Relaxed structures: AgTaO3/CaSnO3 on SrZr0.25Ti0.75O3(001)

Each layer is strained to the substrate's lattice, and an alloy is one ordered cell. In a superlattice, the layers' middles were held while the interfaces relaxed.

Bulk CaSnO3, strained in its (001) plane, started from a⁻a⁻c⁻ tilts (CaSnO3), relaxed in r2SCAN:
{"group": "C2/c", "cell": {"a": 9.715, "b": 5.596, "c": 5.596, "beta": 125.16}, "sites": [["Ca", "4e", 0, 0.2714, 0.25], ["O", "4e", 0, 0.1413, 0.75], ["O", "8f", 0.1879, 0.4999, 0.6878], ["Sn", "4c", 0.25, 0.25, 0]]}

A superlattice of the two layers (11 Ag, 13 Ca, 72 O, 13 Sn and 11 Ta atoms), relaxed in r2SCAN:
120
Lattice="5.596 0 0 0 5.596 0 0 0.2936 47.1815" pbc="T T T"
Ta 5.574 0 0.025
Sn 2.803 2.804 0.003
O 3.943 1.053 0.205
O 4.529 3.901 0.206
O 0.371 0.052 1.946
Ag 0.001 2.765 1.967
O 2.403 2.838 1.983
Ag 2.79 5.568 1.979
O 4.328 1.566 3.675
O 4.089 4.366 3.674
Ta 2.812 2.764 3.895
Ta 0.007 5.564 3.927
O 1.522 1.326 4.168
O 1.286 4.135 4.164
Ag 2.795 0.057 5.869
O 5.254 0.087 5.868
Ag 0.002 2.854 5.865
O 3.135 2.885 5.867
O 1.281 1.623 7.586
O 1.517 4.421 7.586
Ta 0 0.107 7.821
Ta 2.798 2.905 7.821
O 4.079 1.389 8.056
O 4.315 4.187 8.056
O 0.337 0.133 9.776
Ag 2.802 0.133 9.776
O 2.461 2.931 9.776
Ag 5.592 2.931 9.776
O 4.315 1.676 11.496
O 4.079 4.474 11.496
Ta 0 0.16 11.731
Ta 2.798 2.958 11.731
O 1.517 1.442 11.966
O 1.281 4.24 11.966
Ag 2.794 0.187 13.687
O 5.259 0.187 13.687
Ag 0.004 2.985 13.687
O 3.135 2.985 13.687
O 1.304 1.71 15.386
O 1.494 4.508 15.402
Ta 0.007 0.163 15.642
Ta 2.795 2.96 15.638
O 4.118 1.542 15.885
O 4.276 4.338 15.887
Ag 2.796 0.212 17.557
O 0.355 0.272 17.596
Ag 0.007 2.99 17.577
O 2.428 3.035 17.597
O 4.369 4.272 19.234
O 4.026 1.446 19.335
Ta 2.824 3.158 19.542
Ta 5.582 0.329 19.557
O 1.306 1.724 19.846
O 1.611 4.621 19.849
O 3.224 2.953 21.44
Ca 2.773 0.549 21.546
O 5.138 5.705 21.451
Ag 0.019 3.181 21.57
O 1.198 1.892 23.055
O 1.795 4.819 23.15
Sn 0.044 0.235 23.479
Sn 2.81 3.086 23.488
O 3.958 1.41 23.811
O 4.461 4.238 23.966
Ca 2.875 5.615 25.416
O 0.575 0.488 25.46
Ca 5.54 2.798 25.46
O 2.234 3.264 25.46
O 3.926 1.41 26.988
O 4.494 4.195 27.022
Sn 0.006 0.279 27.432
Sn 2.806 3.08 27.433
O 1.127 1.948 27.862
O 1.684 4.746 27.862
Ca 2.734 0.557 29.403
O 3.375 2.873 29.409
Ca 0.066 3.356 29.398
O 5.023 5.679 29.408
O 1.117 1.966 30.958
O 1.681 4.764 30.958
Sn 0 0.294 31.382
Sn 2.798 3.092 31.382
O 3.915 1.42 31.807
O 4.479 4.218 31.807
O 0.573 0.502 33.357
Ca 5.533 2.821 33.357
O 2.225 3.3 33.357
Ca 2.861 5.619 33.357
O 3.915 1.42 34.907
O 4.479 4.218 34.907
Sn 0 0.294 35.332
Sn 2.798 3.092 35.332
O 1.117 1.966 35.757
O 1.681 4.764 35.757
Ca 2.735 0.564 37.307
O 3.371 2.883 37.307
Ca 0.063 3.362 37.307
O 5.023 5.681 37.307
O 1.116 1.967 38.861
O 1.682 4.765 38.861
Sn 5.595 0.294 39.281
Sn 2.798 3.092 39.281
O 3.916 1.422 39.714
O 4.476 4.22 39.716
O 0.572 0.498 41.256
Ca 5.53 2.82 41.264
O 2.226 3.297 41.258
Ca 2.861 5.617 41.26
O 3.91 1.406 42.827
O 4.482 4.208 42.835
Sn 0.007 0.287 43.229
Sn 2.787 3.082 43.231
O 1.104 1.967 43.652
O 1.686 4.766 43.656
Ca 2.752 0.534 45.233
O 3.334 2.893 45.203
Ca 0.045 3.336 45.232
O 5.092 5.722 45.231
O 1.17 1.812 46.749
O 1.562 4.677 46.738
